Relaxed surfaces of WMg3N4 (Pm)

Miller indices refer to the conventional cell with roughly a = 5.7 Å, b = 6.7 Å, c = 16.2 Å, beta = 96.8°. A slab's termination, or an adsorbate's site, needn't be the most stable one. Unless it was free, the lattice is the bulk crystal's, which may come from another functional.

A (11-1) slab (54 Mg, 72 N and 18 W atoms), relaxed in r2SCAN+rVV10 with the first 51 atoms held:
144
Lattice="8.7984 0 0 -2.3754 16.3255 0 0 0 27.3672" pbc="T T F"
Mg 1.321 5.878 11.426
N 0.254 13.473 11.382
Mg 5.124 8.645 11.655
N 8.252 2.593 11.811
Mg 0.132 11.424 11.878
N 3.825 16.261 11.881
Mg 8.178 0.533 12.032
N 3.265 5.351 12.04
Mg 3.913 14.189 12.133
Mg 3.168 3.276 12.276
N 7.073 8.13 12.264
Mg 6.983 6.059 12.501
N 2.079 10.902 12.484
Mg 1.992 8.833 12.723
N 5.879 13.695 12.69
N 5.053 2.589 12.781
N 3.309 0.118 12.864
Mg 5.795 11.614 12.943
N 0.059 5.32 13.014
W 5.052 0.762 13.096
N 3.864 8.092 13.241
Mg 0.811 14.385 13.165
W 0.049 3.482 13.342
N -1.131 10.874 13.465
W 3.853 6.249 13.57
N 2.663 13.625 13.708
N 1.78 2.931 13.779
W -1.14 9.029 13.794
N 0.059 0.059 13.919
N 5.583 5.689 14.001
W 2.663 11.787 14.025
Mg 1.921 0.902 14.182
N 0.59 8.467 14.222
W 6.475 14.565 14.241
Mg 5.715 3.647 14.431
N 4.4 11.24 14.447
Mg 0.719 6.428 14.646
N -0.577 14.036 14.672
N 5.651 0.459 14.845
N 7.695 3.128 14.766
Mg 4.527 9.201 14.867
N 2.7 5.889 14.995
Mg -0.462 11.983 15.093
Mg 7.607 1.092 15.22
N 6.507 8.661 15.218
Mg 3.345 14.753 15.309
N 1.51 11.424 15.45
Mg 2.586 3.841 15.482
Mg 6.387 6.615 15.712
N 5.32 14.21 15.667
Mg 1.391 9.382 15.941
N 3.459 1.956 7.51
Mg 0.04 7.137 7.521
N -1.258 15.563 7.571
Mg 2.874 0.132 7.811
N 7.255 4.771 7.771
Mg 3.944 10.559 7.907
N 1.943 7.302 7.954
Mg -1.031 13.694 8.042
Mg 6.965 2.766 8.082
N 5.804 10.116 8.154
Mg 2.063 5.245 8.385
N 0.79 12.939 8.429
N -0.103 1.879 8.512
Mg 5.757 8.127 8.613
N 4.641 15.724 8.588
W 8.734 0.074 8.758
N 3.836 4.635 8.757
Mg 0.732 11.032 8.879
W 3.868 2.799 9.034
N 7.563 7.437 8.971
N 2.496 10.132 9.117
Mg 4.627 13.885 9.158
W 7.602 5.525 9.35
W 2.526 8.24 9.443
N 6.383 12.88 9.351
N 5.628 2.269 9.517
N 1.39 15.642 9.572
W 6.388 11.048 9.681
Mg 5.649 0.261 9.809
N 0.569 4.996 9.753
N 4.261 7.746 9.908
W 1.412 13.844 9.929
Mg 0.705 2.858 10.093
N -0.695 10.486 10.162
Mg 4.474 5.639 10.344
N 3.169 13.249 10.373
N 2.663 2.381 10.476
N -1.802 16.059 10.548
Mg -0.544 8.466 10.602
N 6.421 5.142 10.754
Mg 2.519 0.388 10.922
N 1.438 7.935 10.907
Mg 3.254 11.251 10.85
N 5.242 10.684 11.103
Mg -1.697 14.088 11.064
Mg 6.328 3.093 11.216
N 4.539 3.356 16.143
N 2.484 0.71 16.171
Mg 5.217 12.164 16.173
Mg 4.453 1.248 16.277
N -0.471 6.091 16.387
Mg 0.177 14.934 16.432
Mg -0.535 3.984 16.531
N 3.305 8.841 16.555
N -1.672 11.651 16.694
Mg 3.309 6.783 16.763
Mg 7.064 9.674 17.038
N 2.121 14.51 16.985
N 8.407 0.821 17.083
N 1.324 3.368 17.054
Mg 2.067 12.447 17.279
W 1.315 1.507 17.38
N 5.146 5.974 17.439
Mg 5.86 15.09 17.497
N 0.161 8.76 17.603
W 5.149 4.099 17.724
N 3.936 11.613 17.762
W 0.162 6.939 17.913
N -1.076 14.438 17.973
N 5.261 0.935 18.081
N 6.95 3.559 18.13
W 3.929 9.775 18.097
Mg 7.072 1.546 18.316
W -1.055 12.546 18.292
N 1.901 6.254 18.356
N 5.613 9.143 18.39
W 2.759 15.425 18.535
Mg 2.244 4.241 18.568
N 0.667 11.951 18.649
Mg 6.034 7.288 18.714
N 4.437 14.767 18.965
N 1.805 1.251 19.133
N 4.063 3.651 19.137
Mg 0.934 10.09 19.06
Mg 4.799 12.799 19.265
Mg 3.817 1.483 19.42
N 7.824 6.622 19.361
Mg 7.504 4.735 19.541
N 2.773 9.389 19.54
Mg -0.331 15.512 19.47
N 6.632 12.186 19.634
Mg 2.603 7.501 19.685
N 1.583 15.605 19.919

A (013) slab (54 Mg, 72 N and 18 W atoms), relaxed in r2SCAN+rVV10 with the first 54 atoms held:
144
Lattice="5.7306 0 0 2.0836 25.6906 0 0 0 27.3039" pbc="T T F"
Mg 3.808 8.749 11.541
Mg 5.641 0.172 11.557
Mg 1.86 4.458 11.551
Mg 5.718 13.02 11.554
Mg 3.853 17.287 11.572
Mg 5.77 21.569 11.572
N 4.76 1.968 12.216
N 0.986 6.26 12.2
N 2.942 10.536 12.197
N 6.63 14.77 12.241
N 2.926 19.05 12.243
N 4.888 23.365 12.224
Mg 2.773 1.472 12.606
Mg 4.731 5.763 12.595
Mg 0.959 10.065 12.582
Mg 2.89 14.332 12.594
Mg 6.671 18.578 12.632
Mg 2.902 22.87 12.625
N 1.677 3.143 13.189
N 3.633 7.433 13.179
N 5.583 11.715 13.178
N 3.989 15.981 13.197
N 5.583 20.252 13.211
N 7.543 24.551 13.19
W 1.862 7.059 13.644
W 3.814 11.345 13.638
W 5.639 2.764 13.66
W 5.751 15.6 13.672
W 3.809 19.881 13.672
W 5.773 24.175 13.658
N 2.804 0.059 14.139
N 4.76 4.346 14.126
N 0.986 8.642 14.113
N 2.942 12.927 14.118
N 6.63 17.176 14.174
N 2.926 21.457 14.176
Mg 2.773 4.072 14.695
Mg 4.731 8.363 14.684
Mg 6.689 12.653 14.661
Mg 2.89 16.926 14.678
Mg 6.671 21.179 14.721
Mg 2.902 25.464 14.709
N 5.625 1.591 15.121
N 1.846 5.887 15.103
N 3.798 10.176 15.094
N 5.75 14.439 15.117
N 3.798 18.724 15.114
N 5.773 23.007 15.112
Mg 5.641 5.377 15.738
Mg 1.86 9.663 15.732
Mg 3.808 13.953 15.722
Mg 5.718 18.225 15.735
Mg 3.686 1.083 15.753
Mg 3.853 22.492 15.753
Mg 3.722 24.961 7.628
Mg 1.118 7.384 7.732
Mg 5.636 16.375 7.66
N 2.549 5.829 7.935
N 1.022 1.06 7.956
N 4.958 18.15 7.969
N 6.831 22.662 8.045
N 1.003 9.349 8.096
N 2.866 14.042 8.08
Mg 0.966 4.785 8.566
Mg 2.92 9.361 8.603
Mg 1.089 13.356 8.6
Mg 5.05 21.985 8.558
Mg 4.888 0.779 8.66
Mg 3.098 17.854 8.681
N 5.509 6.429 8.867
N 4.133 10.78 9.048
N 5.65 14.966 8.976
N 3.843 23.562 8.952
N 3.625 2.223 9.066
N 1.837 19.304 9.077
W 3.693 6.218 9.343
W 1.884 1.847 9.439
W 5.817 18.973 9.437
W 5.841 10.309 9.456
W 3.795 14.691 9.459
W 1.996 23.277 9.454
N 2.95 7.811 9.943
N 4.889 20.543 9.945
N 6.867 24.904 9.934
N 0.943 3.39 9.967
N 0.98 11.906 9.989
N 2.939 16.313 9.987
Mg 4.675 3.224 10.524
Mg 0.907 7.449 10.531
Mg 2.982 11.723 10.48
Mg 2.893 20.305 10.521
Mg 4.896 24.56 10.52
Mg 6.695 15.976 10.551
N 3.708 5.026 10.811
N 1.842 0.664 10.899
N 3.787 13.533 10.914
N 5.76 17.805 10.902
N 1.947 22.1 10.926
N 5.754 9.206 10.967
N 2.833 2.866 16.411
N 4.756 7.146 16.382
N 1.005 11.438 16.393
N 2.955 15.741 16.373
N 6.605 19.986 16.413
N 2.929 24.205 16.474
Mg 4.726 11.04 16.747
Mg 2.856 19.577 16.709
Mg 0.822 2.488 16.764
Mg 2.801 6.651 16.832
Mg 6.727 15.255 16.823
Mg 6.629 23.817 16.828
N 1.695 8.345 17.328
N 5.618 16.942 17.339
N 5.431 4.106 17.402
N 3.611 12.666 17.387
N 5.614 25.508 17.368
N 3.959 21.147 17.581
W 5.625 8.009 17.817
W 3.814 16.605 17.822
W 3.815 25.169 17.848
W 3.659 3.679 17.901
W 1.834 12.252 17.88
W 5.838 20.862 17.898
N 6.583 13.731 18.244
N 0.787 1.1 18.305
N 2.667 5.149 18.273
N 4.68 9.623 18.304
N 2.884 18.227 18.299
N 6.716 22.401 18.269
Mg 2.915 22.577 18.592
Mg 4.604 0.81 18.721
Mg 0.723 5.273 18.712
Mg 2.751 9.371 18.681
Mg 4.636 13.847 18.68
Mg 6.68 17.995 18.664
N 3.835 15.54 19.229
N 5.668 6.978 19.261
N 1.851 11.041 19.347
Mg 3.908 19.496 19.33
N 5.871 19.708 19.347
N 3.797 24.192 19.32
N 3.687 2.475 19.372
Mg 1.889 1.883 19.688
Mg 5.781 10.454 19.656

A (013) slab (54 Mg, 72 N and 18 W atoms), relaxed in r2SCAN+rVV10 with the first 54 atoms held:
144
Lattice="5.7306 0 0 2.0836 25.6906 0 0 0 27.3143" pbc="T T F"
Mg 3.808 3.544 11.551
Mg 5.718 7.815 11.564
Mg 3.853 12.082 11.582
Mg 5.77 16.364 11.582
Mg 1.994 20.658 11.567
Mg 3.944 24.944 11.562
N 0.986 1.055 12.21
N 2.942 5.331 12.208
N 4.888 18.161 12.234
N 6.844 22.454 12.226
N 0.9 9.565 12.251
N 2.926 13.845 12.253
Mg 4.731 0.558 12.605
Mg 0.959 4.86 12.592
Mg 2.89 9.127 12.605
Mg 6.671 13.373 12.642
Mg 2.902 17.665 12.636
Mg 4.857 21.958 12.616
N 3.633 2.228 13.189
N 5.583 6.51 13.189
N 3.989 10.776 13.208
N 5.583 15.047 13.222
N 1.812 19.346 13.2
N 3.76 23.629 13.199
W 3.814 6.14 13.649
W 1.862 1.854 13.654
W 5.751 10.395 13.683
W 3.809 14.677 13.683
W 5.773 18.97 13.668
W 1.992 23.25 13.67
N 0.986 3.437 14.124
N 2.942 7.722 14.128
N 4.888 20.545 14.15
N 6.844 24.832 14.137
N 6.63 11.971 14.185
N 2.926 16.252 14.186
Mg 4.731 3.158 14.694
Mg 0.959 7.448 14.671
Mg 2.89 11.721 14.688
Mg 6.671 15.974 14.732
Mg 2.902 20.26 14.72
Mg 4.857 24.558 14.705
N 1.846 0.682 15.113
N 3.798 4.971 15.105
N 5.75 9.235 15.127
N 3.798 13.519 15.124
N 5.773 17.802 15.122
N 1.978 22.077 15.131
Mg 5.641 0.172 15.748
Mg 1.86 4.458 15.743
Mg 3.808 8.749 15.732
Mg 5.718 13.02 15.745
Mg 3.853 17.287 15.763
Mg 5.77 21.569 15.763
Mg 5.742 24.026 7.621
Mg 1.86 15.463 7.655
Mg 2.729 6.447 7.75
N 3.027 0.122 7.943
N 1.306 4.879 7.981
N 6.923 17.24 7.975
N 3.064 21.747 8.03
N 2.821 8.412 8.118
N 4.837 13.166 8.065
Mg 2.919 3.849 8.565
Mg 3.078 12.449 8.617
Mg 7.024 21.057 8.556
Mg 3.245 25.526 8.633
Mg 0.912 8.401 8.664
Mg 5.056 16.954 8.667
N 4.071 5.509 8.896
N 1.883 14.056 8.971
N 5.815 22.631 8.952
N 5.629 1.274 9.056
N 5.435 9.834 9.089
N 3.786 18.383 9.096
W 3.887 0.906 9.432
W 5.881 5.268 9.384
W 3.962 22.359 9.442
W 3.713 9.386 9.468
W 5.758 13.791 9.456
W 2.039 18.045 9.457
N 6.848 19.621 9.948
N 3.105 23.984 9.928
N 2.973 2.46 9.959
N 0.897 6.853 10.018
N 2.836 10.991 9.995
N 4.903 15.414 9.959
Mg 0.969 2.26 10.507
Mg 2.944 6.516 10.545
Mg 6.571 10.797 10.522
Mg 2.932 15.058 10.549
Mg 4.851 19.398 10.521
Mg 6.865 23.636 10.523
N 5.84 4.07 10.83
N 5.719 12.626 10.924
N 1.968 16.869 10.927
N 3.9 21.189 10.914
N 5.893 25.427 10.898
N 3.788 8.292 10.975
N 4.778 1.945 16.413
N 0.98 6.234 16.379
N 2.97 10.52 16.404
N 2.953 19.063 16.426
N 4.897 23.33 16.405
N 6.641 14.744 16.469
Mg 0.961 10.142 16.736
Mg 2.768 1.556 16.769
Mg 4.757 5.738 16.835
Mg 2.931 14.325 16.849
Mg 6.704 18.627 16.751
Mg 2.927 22.889 16.823
N 3.648 7.428 17.331
N 7.548 24.566 17.339
N 1.648 3.177 17.409
N 5.577 11.754 17.394
N 3.948 16.026 17.391
N 5.6 20.188 17.652
W 1.846 7.097 17.818
W 5.752 24.226 17.833
W 5.603 2.756 17.905
W 3.803 11.343 17.886
W 5.751 15.67 17.871
W 3.706 19.92 17.928
N 2.717 0.144 18.313
N 4.616 4.229 18.272
N 0.906 8.717 18.299
N 2.844 12.828 18.276
N 6.673 17.294 18.321
N 2.809 21.458 18.264
Mg 6.62 13.018 18.575
Mg 2.671 4.356 18.711
Mg 4.706 8.457 18.68
Mg 2.862 17.039 18.722
Mg 2.878 25.566 18.706
Mg 6.643 21.547 18.773
N 1.88 6.059 19.256
N 3.811 10.132 19.342
N 5.789 14.645 19.303
Mg 5.614 18.535 19.347
N 5.806 23.234 19.302
N 5.62 1.544 19.37
N 3.651 18.766 19.382
Mg 1.989 9.595 19.636
Mg 3.827 0.935 19.687

A (013) slab (90 Mg, 120 N and 30 W atoms), relaxed in r2SCAN+rVV10 with the first 90 atoms held:
240
Lattice="5.7306 0 0 2.0836 25.6906 0 0 0 35.6661" pbc="T T F"
N 2.804 0.059 14.139
N 4.76 4.346 14.126
N 0.986 8.642 14.113
N 2.942 12.927 14.118
N 6.63 17.176 14.174
N 2.926 21.457 14.176
Mg 2.773 4.072 14.695
Mg 4.731 8.363 14.684
Mg 6.689 12.653 14.661
Mg 2.89 16.926 14.678
Mg 6.671 21.179 14.721
Mg 2.902 25.464 14.709
N 5.625 1.591 15.121
N 1.846 5.887 15.103
N 3.798 10.176 15.094
N 5.75 14.439 15.117
N 3.798 18.724 15.114
N 5.773 23.007 15.112
Mg 5.641 5.377 15.738
Mg 1.86 9.663 15.732
Mg 3.808 13.953 15.722
Mg 5.718 18.225 15.735
Mg 3.686 1.083 15.753
Mg 3.853 22.492 15.753
N 2.804 2.88 16.405
N 4.76 7.173 16.397
N 0.986 11.464 16.381
N 2.942 15.741 16.378
N 6.63 19.975 16.422
N 2.926 24.255 16.424
Mg 0.818 2.384 16.806
Mg 2.773 6.677 16.787
Mg 4.731 10.967 16.776
Mg 6.689 15.27 16.763
Mg 2.89 19.537 16.775
Mg 6.671 23.782 16.813
N 5.459 4.065 17.371
N 1.677 8.348 17.37
N 3.633 12.637 17.36
N 5.583 16.92 17.359
N 3.989 21.186 17.378
N 5.583 25.456 17.393
W 3.69 3.689 17.839
W 5.639 7.969 17.841
W 1.862 12.264 17.825
W 3.814 16.55 17.819
W 5.751 20.805 17.853
W 3.809 25.086 17.854
N 2.804 5.264 18.32
N 4.76 9.551 18.307
N 6.716 13.846 18.294
N 2.942 18.131 18.299
N 0.843 0.971 18.357
N 6.63 22.381 18.355
Mg 6.689 17.858 18.842
Mg 4.587 0.693 18.902
Mg 0.818 4.979 18.89
Mg 2.773 9.277 18.876
Mg 4.731 13.568 18.865
Mg 2.89 22.13 18.859
N 3.689 2.521 19.293
N 5.625 6.796 19.302
N 1.846 11.092 19.284
N 3.798 15.381 19.275
N 5.75 19.644 19.298
N 3.798 23.928 19.295
Mg 1.77 2.006 19.934
Mg 3.686 6.288 19.934
Mg 5.641 10.582 19.919
Mg 1.86 14.868 19.913
Mg 3.808 19.158 19.903
Mg 5.718 23.429 19.916
N 0.843 3.769 20.605
N 2.804 8.084 20.586
N 4.76 12.378 20.578
N 6.716 16.669 20.562
N 2.942 20.946 20.56
N 6.63 25.179 20.603
Mg 6.689 20.475 20.944
Mg 4.587 3.297 20.994
Mg 0.818 7.589 20.987
Mg 2.773 11.882 20.968
Mg 4.731 16.172 20.957
Mg 2.89 24.742 20.956
N 3.633 17.842 21.541
N 5.583 22.124 21.541
N 1.905 0.7 21.559
N 3.499 4.971 21.574
N 5.459 9.27 21.552
N 1.677 13.553 21.551
Mg 5.631 16.371 7.65
Mg 3.692 24.95 7.631
Mg 1.074 7.389 7.708
N 1.002 1.05 7.967
N 2.538 5.894 7.952
N 4.957 18.141 7.975
N 1.036 9.339 8.105
N 2.893 14.074 8.08
N 6.83 22.705 8.053
Mg 0.984 4.804 8.592
Mg 2.952 9.317 8.632
Mg 1.121 13.372 8.592
Mg 5.062 22.002 8.578
Mg 4.876 0.768 8.688
Mg 3.107 17.843 8.71
N 5.508 6.436 8.89
N 4.16 10.758 9.042
N 5.675 14.973 8.979
N 3.846 23.569 8.973
N 3.607 2.221 9.053
N 1.84 19.296 9.071
W 1.869 1.845 9.442
W 3.691 6.236 9.369
W 5.822 18.967 9.437
W 5.871 10.305 9.454
W 3.822 14.699 9.471
W 1.997 23.291 9.477
N 4.896 20.537 9.943
N 0.926 3.39 9.968
N 2.998 7.823 10.024
N 1.011 11.908 9.967
N 2.972 16.31 10.03
N 6.883 24.914 9.986
Mg 4.654 3.222 10.511
Mg 0.935 7.45 10.541
Mg 3.01 11.717 10.459
Mg 2.895 20.309 10.513
Mg 4.902 24.566 10.534
Mg 6.717 15.98 10.552
N 3.668 5.013 10.809
N 1.843 0.671 10.907
N 3.815 13.518 10.909
N 5.772 17.8 10.906
N 1.938 22.092 10.928
N 5.798 9.22 10.979
Mg 5.749 12.989 11.521
Mg 5.663 0.19 11.62
Mg 1.816 4.446 11.577
Mg 3.88 8.791 11.614
Mg 3.885 17.296 11.625
Mg 5.768 21.546 11.589
N 4.751 1.992 12.212
N 0.941 6.238 12.204
N 2.971 10.554 12.199
N 6.64 14.76 12.23
N 2.935 19.068 12.236
N 4.883 23.358 12.22
Mg 2.776 1.467 12.602
Mg 4.67 5.754 12.554
Mg 0.995 10.083 12.582
Mg 2.909 14.317 12.581
Mg 6.682 18.573 12.617
Mg 2.89 22.865 12.624
N 1.68 3.133 13.191
N 3.614 7.422 13.187
N 5.599 11.72 13.172
N 3.997 15.972 13.21
N 5.59 20.243 13.213
N 7.541 24.547 13.202
W 1.842 7.054 13.644
W 3.83 11.354 13.643
W 5.637 2.766 13.664
W 5.762 15.592 13.67
W 3.812 19.882 13.675
W 5.768 24.171 13.661
W 3.669 0.318 22.042
W 1.725 4.6 22.032
W 3.685 8.892 22.022
W 5.642 13.173 22.019
W 1.861 17.467 22.009
W 3.814 21.761 21.999
N 4.548 1.903 22.516
N 2.792 10.462 22.492
N 4.758 14.749 22.485
N 6.706 19.048 22.454
N 2.941 23.339 22.48
N 0.842 6.174 22.563
Mg 0.798 1.624 23.055
Mg 4.578 5.905 23.094
Mg 6.547 10.155 23.105
Mg 2.774 14.495 23.076
Mg 4.725 18.772 23.052
Mg 6.689 23.066 23.054
N 1.71 3.443 23.465
N 3.661 7.726 23.477
N 5.641 11.997 23.478
N 1.835 16.302 23.47
N 3.803 20.595 23.454
N 5.754 24.865 23.494
Mg 1.852 20.08 24.049
Mg 3.63 2.935 24.076
Mg 3.681 11.532 24.07
Mg 5.611 15.809 24.089
Mg 3.783 24.394 24.084
Mg 1.774 7.171 24.15
N 0.853 0.467 24.75
N 4.74 17.569 24.748
N 4.512 4.698 24.78
N 2.829 13.292 24.778
N 6.73 21.846 24.755
N 0.843 8.901 24.857
Mg 0.767 4.294 25.066
Mg 6.548 12.912 25.121
Mg 4.719 21.463 25.114
Mg 4.532 8.543 25.185
Mg 2.786 17.069 25.194
Mg 6.716 25.667 25.211
N 3.525 1.667 25.699
N 3.526 10.249 25.697
N 1.686 18.773 25.663
N 3.595 23.089 25.744
N 5.422 14.531 25.763
N 1.868 5.862 25.961
W 1.724 1.332 26.193
W 1.737 9.898 26.204
W 5.623 18.434 26.172
W 7.555 22.662 26.245
W 3.753 5.583 26.265
W 3.653 14.103 26.268
N 4.63 7.124 26.63
N 2.662 15.575 26.641
N 6.566 24.135 26.615
N 0.796 2.953 26.666
N 6.517 11.516 26.658
N 4.678 20.046 26.664
Mg 0.83 7.324 26.947
Mg 4.588 2.728 27.02
Mg 2.747 19.785 27.021
Mg 4.598 11.237 27.054
Mg 6.448 15.692 27.073
Mg 4.62 24.256 27.05
N 1.748 0.266 27.599
N 5.682 17.41 27.621
Mg 1.812 4.24 27.687
N 3.782 4.434 27.716
N 1.741 8.928 27.682
N 3.682 12.893 27.733
N 1.849 21.448 27.708
Mg 5.787 20.841 28.032
Mg 1.891 12.275 28.053

A (013) slab (90 Mg, 120 N and 30 W atoms), relaxed in r2SCAN+rVV10 with the first 90 atoms held:
240
Lattice="5.7306 0 0 2.0836 25.6906 0 0 0 35.6765" pbc="T T F"
N 0.986 3.437 14.124
N 2.942 7.722 14.128
N 4.888 20.545 14.15
N 6.844 24.832 14.137
N 6.63 11.971 14.185
N 2.926 16.252 14.186
Mg 4.731 3.158 14.694
Mg 0.959 7.448 14.671
Mg 2.89 11.721 14.688
Mg 6.671 15.974 14.732
Mg 2.902 20.26 14.72
Mg 4.857 24.558 14.705
N 1.846 0.682 15.113
N 3.798 4.971 15.105
N 5.75 9.235 15.127
N 3.798 13.519 15.124
N 5.773 17.802 15.122
N 1.978 22.077 15.131
Mg 5.641 0.172 15.748
Mg 1.86 4.458 15.743
Mg 3.808 8.749 15.732
Mg 5.718 13.02 15.745
Mg 3.853 17.287 15.763
Mg 5.77 21.569 15.763
N 4.76 1.968 16.407
N 0.986 6.26 16.391
N 2.942 10.536 16.389
N 6.63 14.77 16.433
N 2.926 19.05 16.434
N 4.888 23.365 16.415
Mg 2.773 1.472 16.797
Mg 4.731 5.763 16.786
Mg 0.959 10.065 16.773
Mg 2.89 14.332 16.786
Mg 6.671 18.578 16.823
Mg 2.902 22.87 16.817
N 1.677 3.143 17.38
N 3.633 7.433 17.37
N 5.583 11.715 17.37
N 3.989 15.981 17.389
N 5.583 20.252 17.403
N 7.543 24.551 17.382
W 1.862 7.059 17.836
W 3.814 11.345 17.83
W 5.773 24.175 17.849
W 5.639 2.764 17.851
W 5.751 15.6 17.864
W 3.809 19.881 17.864
N 2.804 0.059 18.331
N 4.76 4.346 18.318
N 0.986 8.642 18.305
N 2.942 12.927 18.309
N 6.63 17.176 18.366
N 2.926 21.457 18.367
Mg 2.773 4.072 18.886
Mg 4.731 8.363 18.875
Mg 6.689 12.653 18.852
Mg 2.89 16.926 18.869
Mg 6.671 21.179 18.913
Mg 2.902 25.464 18.901
N 5.625 1.591 19.312
N 1.846 5.887 19.295
N 3.798 10.176 19.286
N 5.75 14.439 19.308
N 3.798 18.724 19.305
N 5.773 23.007 19.303
Mg 3.686 1.083 19.944
Mg 5.641 5.377 19.929
Mg 1.86 9.663 19.924
Mg 3.808 13.953 19.913
Mg 5.718 18.225 19.926
Mg 3.853 22.492 19.944
N 2.804 2.88 20.596
N 4.76 7.173 20.589
N 0.986 11.464 20.572
N 2.942 15.741 20.57
N 6.63 19.975 20.614
N 2.926 24.255 20.615
Mg 0.818 2.384 20.998
Mg 2.773 6.677 20.978
Mg 4.731 10.967 20.967
Mg 6.689 15.27 20.954
Mg 2.89 19.537 20.967
Mg 6.671 23.782 21.004
N 5.459 4.065 21.563
N 1.677 8.348 21.561
N 3.633 12.637 21.552
N 5.583 16.92 21.551
N 3.989 21.186 21.57
N 5.583 25.456 21.584
Mg 5.792 24.014 7.628
Mg 2.777 6.463 7.722
Mg 1.857 15.442 7.666
N 3.08 0.113 7.951
N 1.336 4.948 7.996
N 6.922 17.219 7.985
N 3.08 21.8 8.031
N 2.782 8.407 8.127
N 4.795 13.218 8.061
Mg 2.928 3.875 8.584
Mg 3.056 12.459 8.621
Mg 7.06 21.066 8.573
Mg 0.878 8.366 8.696
Mg 5.059 16.941 8.691
Mg 3.302 25.511 8.66
N 4.093 5.528 8.905
N 1.853 14.049 8.999
N 5.845 22.633 8.974
N 5.687 1.268 9.059
N 5.397 9.816 9.076
N 3.787 18.376 9.093
W 3.942 0.908 9.431
W 5.899 5.292 9.403
W 3.675 9.383 9.468
W 5.723 13.799 9.471
W 2.042 18.035 9.459
W 3.988 22.372 9.457
N 6.857 19.614 9.945
N 3.034 2.469 9.953
N 2.789 10.986 9.98
N 4.901 15.421 10.008
N 3.158 23.995 9.981
N 0.861 6.868 10.101
Mg 1.036 2.249 10.508
Mg 2.93 6.518 10.549
Mg 6.521 10.802 10.495
Mg 4.858 19.399 10.511
Mg 6.907 23.638 10.536
Mg 2.921 15.054 10.564
N 5.894 4.058 10.816
N 5.646 12.608 10.919
N 1.97 16.867 10.936
N 3.9 21.182 10.91
N 5.939 25.435 10.902
N 3.743 8.306 10.988
Mg 3.934 3.547 11.535
Mg 5.644 7.866 11.633
Mg 3.767 12.032 11.581
Mg 5.787 16.376 11.637
Mg 2.003 20.632 11.585
Mg 4.017 24.951 11.622
N 1.02 1.058 12.215
N 2.993 5.299 12.191
N 0.862 9.601 12.242
N 4.894 18.182 12.23
N 6.849 22.442 12.225
N 2.889 13.832 12.254
Mg 4.766 0.553 12.602
Mg 0.995 4.862 12.56
Mg 2.84 9.14 12.61
Mg 6.619 13.356 12.621
Mg 2.913 17.661 12.624
Mg 4.851 21.949 12.612
N 3.66 2.229 13.173
N 5.594 6.492 13.203
N 3.962 10.771 13.215
N 5.567 15.041 13.23
N 1.821 19.338 13.203
N 3.765 23.621 13.21
W 1.886 1.863 13.66
W 3.822 6.139 13.652
W 5.73 10.405 13.689
W 3.791 14.668 13.681
W 5.778 18.972 13.672
W 1.992 23.247 13.674
W 3.692 3.686 22.03
W 5.636 7.969 22.032
W 1.864 12.265 22.014
W 3.813 16.547 22.015
W 5.754 20.808 22.043
W 3.805 25.092 22.048
N 0.837 0.98 22.538
N 2.813 5.261 22.538
N 4.75 9.549 22.477
N 6.711 13.842 22.483
N 2.933 18.128 22.472
N 6.636 22.383 22.551
Mg 6.686 17.85 23.044
Mg 4.596 0.656 23.132
Mg 0.821 4.992 23.089
Mg 2.776 9.264 23.076
Mg 4.728 13.575 23.078
Mg 2.899 22.131 23.085
N 3.698 2.513 23.474
N 5.606 6.796 23.49
N 1.855 11.093 23.473
N 3.788 15.384 23.473
N 5.759 19.652 23.485
N 3.788 23.951 23.495
Mg 1.771 2.006 24.119
Mg 5.628 10.607 24.055
Mg 1.831 14.887 24.096
Mg 3.804 19.162 24.055
Mg 5.706 23.443 24.093
Mg 3.682 6.273 24.164
N 6.697 16.654 24.748
N 0.871 3.781 24.794
N 2.808 8.042 24.778
N 4.773 12.363 24.778
N 2.969 20.923 24.768
N 6.641 25.141 24.853
Mg 4.619 3.344 25.11
Mg 2.76 11.978 25.127
Mg 6.689 20.559 25.104
Mg 0.831 7.62 25.173
Mg 4.743 16.152 25.201
Mg 2.933 24.734 25.234
N 5.456 9.307 25.664
N 3.642 17.853 25.671
N 5.567 22.171 25.745
N 1.863 0.75 25.756
N 1.636 13.6 25.768
N 3.521 4.909 26.028
W 3.662 0.392 26.246
W 3.672 8.957 26.187
W 1.846 17.518 26.176
W 1.621 4.645 26.293
W 5.595 13.173 26.269
W 3.8 21.749 26.251
N 0.724 6.185 26.619
N 4.609 14.648 26.639
N 2.835 23.23 26.645
N 4.586 2.016 26.689
N 2.717 10.562 26.666
N 6.636 19.137 26.663
Mg 6.609 23.432 26.929
Mg 6.519 10.3 27.034
Mg 4.705 18.867 27.026
Mg 0.778 1.773 27.083
Mg 4.563 6.281 27.147
Mg 2.663 14.768 27.073
N 1.895 16.485 27.617
Mg 3.533 3.271 27.707
N 1.566 3.496 27.75
N 3.753 7.98 27.669
N 5.615 11.956 27.73
N 3.814 20.538 27.705
N 5.777 25.056 27.675
Mg 1.995 19.993 28.01
Mg 3.833 11.317 28.055
